Relaxed structures: amorphous Al0.5Ta0.5O1.71N0.19 on 4H-SiC

The learned potential PET-MAD made the insulator by melting and quenching. DFT then relaxed each cell, the stacks only partly.

A periodic stack with two interfaces, and hydrogen caps where the channel is cut (Al18C120H24N8O72Si120Ta18), relaxed in r2SCAN:
380
Lattice="9.2284 5.328 0 -9.2284 5.328 0 0 0 45.3088" pbc="T T T"
Si -6.12 5.306 -0.002
Si 3.046 5.339 0.046
Si 6.119 5.354 -0.002
Si 1.536 8.02 0.033
Si 4.621 7.985 0.015
Si -0.031 10.625 0.066
C -3.044 1.79 0.604
C -0.009 1.752 0.625
C 1.542 4.389 0.601
C -7.686 4.454 0.635
C -1.513 4.461 0.592
C 4.594 4.467 0.64
C -6.102 7.094 0.59
C -3.077 7.093 0.605
C -0.003 7.096 0.582
C -1.584 9.735 0.603
C -4.6 4.426 0.653
C 3.059 7.115 0.656
Si -3.066 1.779 2.502
Si -0.005 1.772 2.51
Si -7.684 4.443 2.523
Si -4.61 4.438 2.523
Si -1.532 4.445 2.499
Si 1.538 4.427 2.507
Si 4.609 4.444 2.519
Si 7.675 4.431 2.51
Si -6.138 7.102 2.497
Si -3.077 7.101 2.504
Si -0.006 7.099 2.504
Si 3.074 7.108 2.527
C -1.538 0.888 3.142
C 1.538 0.888 3.142
C -6.152 3.552 3.142
C -3.076 3.552 3.142
C 0 3.552 3.142
C 3.076 3.552 3.142
C 6.152 3.552 3.142
C -4.614 6.216 3.142
C -1.538 6.216 3.142
C 1.538 6.216 3.142
C 4.614 6.216 3.142
C 0 8.88 3.142
Si -1.538 0.888 5.036
Si 1.538 0.888 5.036
Si -6.152 3.552 5.036
Si -3.076 3.552 5.036
Si 0 3.552 5.036
Si 3.076 3.552 5.036
Si 6.152 3.552 5.036
Si -4.614 6.216 5.036
Si -1.538 6.216 5.036
Si 1.538 6.216 5.036
Si 4.614 6.216 5.036
Si 0 8.88 5.036
C -3.076 1.776 5.666
C 0 1.776 5.666
C 3.076 1.776 5.666
C -7.69 4.44 5.666
C -4.614 4.44 5.666
C -1.538 4.44 5.666
C 1.538 4.44 5.666
C 4.614 4.44 5.666
C 7.69 4.44 5.666
C -3.076 7.104 5.666
C 0 7.104 5.666
C 3.076 7.104 5.666
Si -3.076 1.776 7.554
Si 0 1.776 7.554
Si 3.076 1.776 7.554
Si -7.69 4.44 7.554
Si -4.614 4.44 7.554
Si -1.538 4.44 7.554
Si 1.538 4.44 7.554
Si 4.614 4.44 7.554
Si 7.69 4.44 7.554
Si -3.076 7.104 7.554
Si 0 7.104 7.554
Si 3.076 7.104 7.554
C 0 0 8.178
C -4.614 2.664 8.178
C -1.538 2.664 8.178
C 1.538 2.664 8.178
C 4.614 2.664 8.178
C -6.152 5.328 8.178
C -3.076 5.328 8.178
C 0 5.328 8.178
C 3.076 5.328 8.178
C 6.152 5.328 8.178
C -1.538 7.992 8.178
C 1.538 7.992 8.178
Si 0 0 10.071
Si -4.614 2.664 10.071
Si -1.538 2.664 10.071
Si 1.538 2.664 10.071
Si 4.614 2.664 10.071
Si -6.152 5.328 10.071
Si -3.076 5.328 10.071
Si 0 5.328 10.071
Si 3.076 5.328 10.071
Si 6.152 5.328 10.071
Si -1.538 7.992 10.071
Si 1.538 7.992 10.071
C -3.076 1.776 10.702
C 0 1.776 10.702
C 3.076 1.776 10.702
C -7.69 4.44 10.702
C -4.614 4.44 10.702
C -1.538 4.44 10.702
C 1.538 4.44 10.702
C 4.614 4.44 10.702
C 7.69 4.44 10.702
C -3.076 7.104 10.702
C 0 7.104 10.702
C 3.076 7.104 10.702
H -3.076 1.776 11.772
H 0 1.776 11.772
H 3.076 1.776 11.772
H -7.69 4.44 11.772
H -4.614 4.44 11.772
H -1.538 4.44 11.772
H 1.538 4.44 11.772
H 4.614 4.44 11.772
H 7.69 4.44 11.772
H -3.076 7.104 11.772
H 0 7.104 11.772
H 3.076 7.104 11.772
H -3.076 1.776 15.632
H 0 1.776 15.632
H 3.076 1.776 15.632
H -7.69 4.44 15.632
H -4.614 4.44 15.632
H -1.538 4.44 15.632
H 1.538 4.44 15.632
H 4.614 4.44 15.632
H 7.69 4.44 15.632
H -3.076 7.104 15.632
H 0 7.104 15.632
H 3.076 7.104 15.632
C -3.076 1.776 16.702
C 0 1.776 16.702
C 3.076 1.776 16.702
C -7.69 4.44 16.702
C -4.614 4.44 16.702
C -1.538 4.44 16.702
C 1.538 4.44 16.702
C 4.614 4.44 16.702
C 7.69 4.44 16.702
C -3.076 7.104 16.702
C 0 7.104 16.702
C 3.076 7.104 16.702
Si 0 0 17.333
Si -4.614 2.664 17.333
Si -1.538 2.664 17.333
Si 1.538 2.664 17.333
Si 4.614 2.664 17.333
Si -6.152 5.328 17.333
Si -3.076 5.328 17.333
Si 0 5.328 17.333
Si 3.076 5.328 17.333
Si 6.152 5.328 17.333
Si -1.538 7.992 17.333
Si 1.538 7.992 17.333
C 0 0 19.227
C -4.614 2.664 19.227
C -1.538 2.664 19.227
C 1.538 2.664 19.227
C 4.614 2.664 19.227
C -6.152 5.328 19.227
C -3.076 5.328 19.227
C 0 5.328 19.227
C 3.076 5.328 19.227
C 6.152 5.328 19.227
C -1.538 7.992 19.227
C 1.538 7.992 19.227
Si -3.076 1.776 19.85
Si 0 1.776 19.85
Si 3.076 1.776 19.85
Si -7.69 4.44 19.85
Si -4.614 4.44 19.85
Si -1.538 4.44 19.85
Si 1.538 4.44 19.85
Si 4.614 4.44 19.85
Si 7.69 4.44 19.85
Si -3.076 7.104 19.85
Si 0 7.104 19.85
Si 3.076 7.104 19.85
C -3.076 1.776 21.738
C 0 1.776 21.738
C 3.076 1.776 21.738
C -7.69 4.44 21.738
C -4.614 4.44 21.738
C -1.538 4.44 21.738
C 1.538 4.44 21.738
C 4.614 4.44 21.738
C 7.69 4.44 21.738
C -3.076 7.104 21.738
C 0 7.104 21.738
C 3.076 7.104 21.738
Si -1.538 0.888 22.369
Si 1.538 0.888 22.369
Si -6.152 3.552 22.369
Si -3.076 3.552 22.369
Si 0 3.552 22.369
Si 3.076 3.552 22.369
Si 6.152 3.552 22.369
Si -4.614 6.216 22.369
Si -1.538 6.216 22.369
Si 1.538 6.216 22.369
Si 4.614 6.216 22.369
Si 0 8.88 22.369
C -1.538 0.888 24.262
C 1.538 0.888 24.262
C -6.152 3.552 24.262
C -3.076 3.552 24.262
C 0 3.552 24.262
C 3.076 3.552 24.262
C 6.152 3.552 24.262
C -4.614 6.216 24.262
C -1.538 6.216 24.262
C 1.538 6.216 24.262
C 4.614 6.216 24.262
C 0 8.88 24.262
Si -0.001 1.776 24.887
Si 3.076 1.776 24.854
Si -4.62 4.429 24.892
Si -1.537 4.445 24.919
Si 1.539 4.443 24.887
Si 4.614 4.436 24.915
Si 7.698 4.445 24.913
Si -3.073 7.104 24.897
Si -0.007 7.119 24.921
Si 3.08 7.091 24.911
Si 6.151 7.102 24.881
Si 1.532 9.768 24.874
C 3.07 1.776 26.698
C -7.701 4.446 26.738
C -3.071 1.773 26.756
C 0.002 1.79 26.769
C -4.638 4.409 26.785
C 4.624 4.424 26.842
C 1.534 4.451 26.753
C 7.708 4.47 26.818
C -3.072 7.101 26.788
C 3.084 7.064 26.825
C -0.017 7.159 26.85
C -1.539 4.462 26.858
Si 1.547 2.681 27.327
Si -6.185 5.34 27.322
Si -1.536 2.656 27.376
Si -3.126 5.33 27.41
Si 6.169 5.345 27.41
Si 0.035 5.371 27.442
Si -4.632 7.94 27.377
Si 4.636 7.948 27.439
Si 1.571 8.027 27.38
Si 0.039 0.029 27.459
Si 3.058 5.271 27.486
Si -1.59 8.047 27.484
O -1.641 2.523 29.017
O 1.677 2.644 28.961
O -6.302 5.445 28.963
O -3.436 5.371 29.021
O 0.223 5.517 29.024
O -4.77 7.767 29.018
O 1.866 8.167 29.013
O 0.238 0.155 29.069
O 2.98 5.061 29.132
O 6.243 5.448 29.075
O -1.868 8.26 29.115
N 4.748 7.782 29.207
Al 1.459 1.143 29.93
Al 3.173 3.451 30.12
Ta -4.753 5.971 30.32
Ta -2.818 1.89 30.36
Al 1.204 5.608 30.447
Ta 3.194 8.107 30.355
Ta 6.582 3.981 30.596
O 3.015 1.747 30.907
O 4.815 3.875 30.99
O 1.719 4.066 31.17
O -5.659 4.438 31.177
O 0.464 1.727 31.336
O 2.191 6.833 31.273
O 6.984 5.675 31.376
O -1.9 3.122 31.521
O -0.356 5.41 31.484
O -3.395 6.098 31.57
O 4.823 7.475 31.795
Ta -0.013 3.403 31.91
O -1.74 8.181 31.906
Al -1.73 6.397 31.965
Ta 4.453 7.613 33.65
N -0.02 9.347 33.621
O -1.464 6.281 33.739
O 0.14 3.584 33.781
O 2.83 8.56 33.837
O -3.443 8.37 33.995
O 1.592 1.084 34.248
O 4.668 5.893 34.284
Ta -7.707 4.53 34.448
Ta -1.502 8.384 34.358
O -3.557 3.349 34.504
O 3.022 3.701 34.689
Ta 1.545 2.8 35.188
Ta 5.108 4.243 35.291
Ta -0.858 5.482 35.385
N 7.091 4.467 35.631
N -0.575 7.272 35.944
O -2.443 5.149 36.165
O -5.197 5.305 36.224
O 0.918 9.57 36.21
O 0.257 4.088 36.272
O 3.952 7.804 36.32
Ta -4.001 3.87 36.46
O -0.371 1.498 36.62
Al 8.519 5.13 36.638
O -4.335 8.135 36.605
O 2.293 2.069 36.689
O 4.16 5.114 36.947
Al -5.363 6.778 37.107
O -2.613 2.807 37.352
Al 3.335 6.607 37.454
Al 0.31 8.051 37.459
O 1.674 7.018 37.883
Ta -0.598 2.822 37.982
Al 4.582 3.73 38.217
O -0.483 9.612 38.159
O -4.253 4.172 38.476
O 0.99 2.637 38.849
O -0.727 4.717 38.778
O -4.97 7.183 38.766
O 6.057 4.165 38.958
O 4.254 6.792 39.079
O -0.819 7.458 39.071
Ta -3.494 2.699 39.346
O 3.254 4.266 39.304
O -1.64 2.087 39.428
Al -1.61 9.105 39.444
Ta -0.198 5.969 40.032
Al 1.864 3.408 40.147
Al 3.44 5.711 40.317
Al -4.905 6.78 40.468
O 1.501 5.233 40.558
O 2.873 2.263 41.104
O -3.594 3.126 41.132
O -5.107 5.168 41.07
N -3.329 7.413 41.289
N -1.47 9.523 41.303
O 0.518 2.996 41.444
O 4.758 5.048 41.458
O -8.028 5.307 41.539
O -1.264 5.272 41.5
O 0.439 7.394 41.504
O 3.111 6.858 41.638
Al 1.552 1.651 42.114
Ta 5.97 3.751 42.186
Ta 0.167 9.297 42.255
Al -2.276 6.458 42.481
Al -0.46 3.898 42.568
Ta -4.56 4.306 42.633
Al 1.645 6.543 42.654
Al 4.43 6.295 42.825
N -3.154 5.284 43.55
O -1.635 7.87 43.541
O -1.343 2.871 43.639
O 0.252 5.307 43.571
N 4.602 7.94 43.622
O 1.56 2.341 43.702
O 4.869 2.936 43.662
O -6.013 5.157 43.669
O 5.927 5.403 43.654
O 2.969 5.543 43.7
O 1.414 8.023 43.68
O -0.137 10.394 43.762
Si -1.502 2.69 45.248
Si 1.559 2.573 45.29
Si 4.649 2.712 45.266
Si -3.083 5.311 45.295
Si 0.051 5.31 45.281
Si -1.564 7.957 45.269

A periodic stack with two interfaces, and hydrogen caps where the channel is cut (Al18C120H24N8O72Si120Ta18), relaxed in r2SCAN:
380
Lattice="9.2284 5.328 0 -9.2284 5.328 0 0 0 45.6092" pbc="T T T"
Si 1.54 2.64 0.013
Si -1.539 2.678 0.037
Si -3.086 5.299 0.005
Si 3.058 5.333 0.008
Si 9.202 5.322 0.015
Si -1.544 7.993 0.043
Si 1.499 8.003 0.03
C 4.61 4.414 0.545
C -3.097 1.798 0.59
C -0.022 1.772 0.646
C -7.703 4.448 0.632
C -4.631 4.438 0.622
C 1.527 4.435 0.596
C 7.658 4.448 0.636
C -6.162 7.084 0.631
C -3.069 7.081 0.616
C -0.011 7.097 0.641
C 3.046 7.104 0.63
C -1.551 4.433 0.651
Si -3.079 1.782 2.507
Si -0.005 1.773 2.525
Si -7.691 4.444 2.517
Si -4.617 4.44 2.511
Si -1.541 4.438 2.526
Si 1.536 4.439 2.501
Si 4.615 4.429 2.486
Si 7.684 4.443 2.518
Si -6.153 7.097 2.512
Si -3.074 7.098 2.51
Si 0 7.1 2.521
Si 3.068 7.105 2.517
C -1.538 0.888 3.142
C 1.538 0.888 3.142
C -6.152 3.552 3.142
C -3.076 3.552 3.142
C 0 3.552 3.142
C 3.076 3.552 3.142
C 6.152 3.552 3.142
C -4.614 6.216 3.142
C -1.538 6.216 3.142
C 1.538 6.216 3.142
C 4.614 6.216 3.142
C 0 8.88 3.142
Si -1.538 0.888 5.036
Si 1.538 0.888 5.036
Si -6.152 3.552 5.036
Si -3.076 3.552 5.036
Si 0 3.552 5.036
Si 3.076 3.552 5.036
Si 6.152 3.552 5.036
Si -4.614 6.216 5.036
Si -1.538 6.216 5.036
Si 1.538 6.216 5.036
Si 4.614 6.216 5.036
Si 0 8.88 5.036
C -3.076 1.776 5.666
C 0 1.776 5.666
C 3.076 1.776 5.666
C -7.69 4.44 5.666
C -4.614 4.44 5.666
C -1.538 4.44 5.666
C 1.538 4.44 5.666
C 4.614 4.44 5.666
C 7.69 4.44 5.666
C -3.076 7.104 5.666
C 0 7.104 5.666
C 3.076 7.104 5.666
Si -3.076 1.776 7.554
Si 0 1.776 7.554
Si 3.076 1.776 7.554
Si -7.69 4.44 7.554
Si -4.614 4.44 7.554
Si -1.538 4.44 7.554
Si 1.538 4.44 7.554
Si 4.614 4.44 7.554
Si 7.69 4.44 7.554
Si -3.076 7.104 7.554
Si 0 7.104 7.554
Si 3.076 7.104 7.554
C 0 0 8.178
C -4.614 2.664 8.178
C -1.538 2.664 8.178
C 1.538 2.664 8.178
C 4.614 2.664 8.178
C -6.152 5.328 8.178
C -3.076 5.328 8.178
C 0 5.328 8.178
C 3.076 5.328 8.178
C 6.152 5.328 8.178
C -1.538 7.992 8.178
C 1.538 7.992 8.178
Si 0 0 10.071
Si -4.614 2.664 10.071
Si -1.538 2.664 10.071
Si 1.538 2.664 10.071
Si 4.614 2.664 10.071
Si -6.152 5.328 10.071
Si -3.076 5.328 10.071
Si 0 5.328 10.071
Si 3.076 5.328 10.071
Si 6.152 5.328 10.071
Si -1.538 7.992 10.071
Si 1.538 7.992 10.071
C -3.076 1.776 10.702
C 0 1.776 10.702
C 3.076 1.776 10.702
C -7.69 4.44 10.702
C -4.614 4.44 10.702
C -1.538 4.44 10.702
C 1.538 4.44 10.702
C 4.614 4.44 10.702
C 7.69 4.44 10.702
C -3.076 7.104 10.702
C 0 7.104 10.702
C 3.076 7.104 10.702
H -3.076 1.776 11.772
H 0 1.776 11.772
H 3.076 1.776 11.772
H -7.69 4.44 11.772
H -4.614 4.44 11.772
H -1.538 4.44 11.772
H 1.538 4.44 11.772
H 4.614 4.44 11.772
H 7.69 4.44 11.772
H -3.076 7.104 11.772
H 0 7.104 11.772
H 3.076 7.104 11.772
H -3.076 1.776 15.632
H 0 1.776 15.632
H 3.076 1.776 15.632
H -7.69 4.44 15.632
H -4.614 4.44 15.632
H -1.538 4.44 15.632
H 1.538 4.44 15.632
H 4.614 4.44 15.632
H 7.69 4.44 15.632
H -3.076 7.104 15.632
H 0 7.104 15.632
H 3.076 7.104 15.632
C -3.076 1.776 16.702
C 0 1.776 16.702
C 3.076 1.776 16.702
C -7.69 4.44 16.702
C -4.614 4.44 16.702
C -1.538 4.44 16.702
C 1.538 4.44 16.702
C 4.614 4.44 16.702
C 7.69 4.44 16.702
C -3.076 7.104 16.702
C 0 7.104 16.702
C 3.076 7.104 16.702
Si 0 0 17.333
Si -4.614 2.664 17.333
Si -1.538 2.664 17.333
Si 1.538 2.664 17.333
Si 4.614 2.664 17.333
Si -6.152 5.328 17.333
Si -3.076 5.328 17.333
Si 0 5.328 17.333
Si 3.076 5.328 17.333
Si 6.152 5.328 17.333
Si -1.538 7.992 17.333
Si 1.538 7.992 17.333
C 0 0 19.227
C -4.614 2.664 19.227
C -1.538 2.664 19.227
C 1.538 2.664 19.227
C 4.614 2.664 19.227
C -6.152 5.328 19.227
C -3.076 5.328 19.227
C 0 5.328 19.227
C 3.076 5.328 19.227
C 6.152 5.328 19.227
C -1.538 7.992 19.227
C 1.538 7.992 19.227
Si -3.076 1.776 19.85
Si 0 1.776 19.85
Si 3.076 1.776 19.85
Si -7.69 4.44 19.85
Si -4.614 4.44 19.85
Si -1.538 4.44 19.85
Si 1.538 4.44 19.85
Si 4.614 4.44 19.85
Si 7.69 4.44 19.85
Si -3.076 7.104 19.85
Si 0 7.104 19.85
Si 3.076 7.104 19.85
C -3.076 1.776 21.738
C 0 1.776 21.738
C 3.076 1.776 21.738
C -7.69 4.44 21.738
C -4.614 4.44 21.738
C -1.538 4.44 21.738
C 1.538 4.44 21.738
C 4.614 4.44 21.738
C 7.69 4.44 21.738
C -3.076 7.104 21.738
C 0 7.104 21.738
C 3.076 7.104 21.738
Si -1.538 0.888 22.369
Si 1.538 0.888 22.369
Si -6.152 3.552 22.369
Si -3.076 3.552 22.369
Si 0 3.552 22.369
Si 3.076 3.552 22.369
Si 6.152 3.552 22.369
Si -4.614 6.216 22.369
Si -1.538 6.216 22.369
Si 1.538 6.216 22.369
Si 4.614 6.216 22.369
Si 0 8.88 22.369
C -1.538 0.888 24.262
C 1.538 0.888 24.262
C -6.152 3.552 24.262
C -3.076 3.552 24.262
C 0 3.552 24.262
C 3.076 3.552 24.262
C 6.152 3.552 24.262
C -4.614 6.216 24.262
C -1.538 6.216 24.262
C 1.538 6.216 24.262
C 4.614 6.216 24.262
C 0 8.88 24.262
Si -3.071 1.774 24.884
Si 0.003 1.782 24.912
Si 3.074 1.775 24.877
Si -4.611 4.433 24.893
Si -1.539 4.437 24.87
Si 1.537 4.437 24.913
Si 4.625 4.442 24.899
Si 7.692 4.442 24.885
Si -3.075 7.106 24.889
Si 0.004 7.108 24.913
Si 3.077 7.104 24.883
Si 1.541 9.76 24.909
C -1.541 4.441 26.729
C 7.712 4.452 26.746
C -6.148 7.102 26.734
C -3.054 1.777 26.768
C 0.012 1.802 26.831
C -7.665 4.425 26.823
C -4.597 4.418 26.795
C 1.541 4.441 26.837
C 4.651 4.451 26.81
C -3.07 7.114 26.774
C 0.013 7.116 26.826
C 3.092 7.097 26.753
Si -1.544 2.694 27.392
Si -9.204 5.338 27.412
Si -6.121 5.329 27.369
Si -3.066 5.343 27.36
Si -0.034 5.333 27.398
Si 3.101 5.329 27.384
Si 6.21 5.345 27.409
Si -4.616 7.989 27.369
Si -1.542 8.016 27.422
Si 4.629 7.954 27.398
Si 1.573 2.655 27.465
Si 1.581 7.963 27.458
O 4.452 2.606 28.993
O -2.979 5.332 28.999
O -0.321 5.279 29.008
O 9.18 5.302 29.021
O -6.009 5.438 29.012
O 3.151 5.407 29.023
O 4.676 7.718 29.038
O -1.615 8.193 29.027
O 1.745 2.555 29.103
O -1.755 2.822 29.07
O 6.449 5.478 29.087
O 1.799 7.781 29.103
Al -1.356 9.745 29.754
Al -3.024 1.836 30.034
Ta -6.022 6.982 30.096
Ta -1.691 4.628 30.212
Ta 2.99 6.808 30.284
O -3.111 3.498 31.135
O -0.073 4.034 31.153
O 4.815 6.509 31.169
O -7.355 5.83 31.317
O -4.61 6.768 31.339
O -1.89 1.161 31.428
O -0.723 9.586 31.381
O 2.067 5.749 31.486
O 3.144 8.492 31.561
O 2.983 3.218 31.714
O -1.893 5.877 31.723
Ta 0.029 0.477 32.184
Al -4.439 3.243 32.268
Ta 1.332 4.024 32.361
Al -6.726 4.567 32.43
Al 5.966 5.986 32.438
Al 4.559 2.75 32.5
O 0.519 2.291 32.778
O 5.678 4.205 32.776
O -5.174 4.588 33.395
O -8.175 4.76 33.409
O 0.401 5.399 33.521
Ta -1.314 6.004 33.467
O 5.304 7.343 33.509
O 7.79 5.588 33.819
O -1.413 7.789 33.921
O -4.354 7.114 33.971
Al -2.228 9.294 33.992
O 2.4 3.832 34.226
O -2.105 4.72 34.621
Ta -4.879 5.732 35.13
Al -3.967 2.374 35.222
Al -0.878 1.079 35.359
O 6.145 4.289 35.485
N 0.191 2.571 35.594
O -6.414 6.578 35.708
O -2.33 2.111 35.782
Ta 1.985 3.113 35.844
Al -1.312 3.615 35.852
O -4.695 3.788 35.962
O 4.234 6.542 36.194
O 8.815 5.125 36.412
O -3.7 6.333 36.484
O 2.069 8.689 36.607
Ta 5.04 4.876 36.798
N -0.796 7.489 36.812
O 3.753 3.6 37.041
O 1.433 4.622 36.974
Ta 0.329 8.943 37.185
O -1.421 4.565 37.282
Al 3.517 7.936 37.309
Ta -2.07 6.276 37.483
O 6.075 5.345 38.24
O 4.798 7.724 38.606
N 2.378 7.066 38.724
Ta 1.647 5.13 38.8
O 0.433 9.093 39.073
O -1.485 2.422 39.196
Al 6.312 6.893 39.152
O -2.38 6.564 39.253
O 1.137 3.337 39.636
N 0.21 5.978 39.679
Al 3.894 6.825 39.933
O 3.27 5.034 39.972
Ta 1.135 7.717 40.225
Al -0.568 3.18 40.383
Al -1.501 6.216 40.764
N 5.582 6.499 40.849
Al 1.83 2.598 41.135
O -1.327 4.47 41.434
O -5.955 7.071 41.423
N 2.8 7.153 41.471
O -0.364 7.428 41.533
O 0.178 2.021 41.584
O -1.435 9.808 41.59
N -4.839 4.484 41.697
O -2.964 6.671 41.74
O 1.414 9.277 41.654
O 1.662 4.144 41.991
O 4.653 4.157 42.053
Ta 3.059 5.246 42.114
Ta 6.175 5.223 42.085
Ta -4.591 6.278 42.471
Ta -6.022 3.523 42.675
Ta -0.155 8.996 42.867
Al -1.533 4.495 43.209
Al 0.053 1.753 43.311
O -1.361 2.78 43.925
O -6.082 5.199 43.925
N 9.137 5.352 43.887
O 6.162 5.568 43.947
O 1.456 2.473 44.019
O -3.026 5.148 43.958
O -0.204 5.306 43.984
O 3.062 5.446 43.979
O -4.598 7.578 43.981
O 4.383 8.017 43.971
O -1.402 8.121 44.02
O 1.39 8.17 43.988
Si -6.166 5.318 45.591
Si -0.024 5.33 45.593
Si 6.141 5.354 45.589
Si -4.62 7.913 45.567
Si 4.565 7.995 45.6
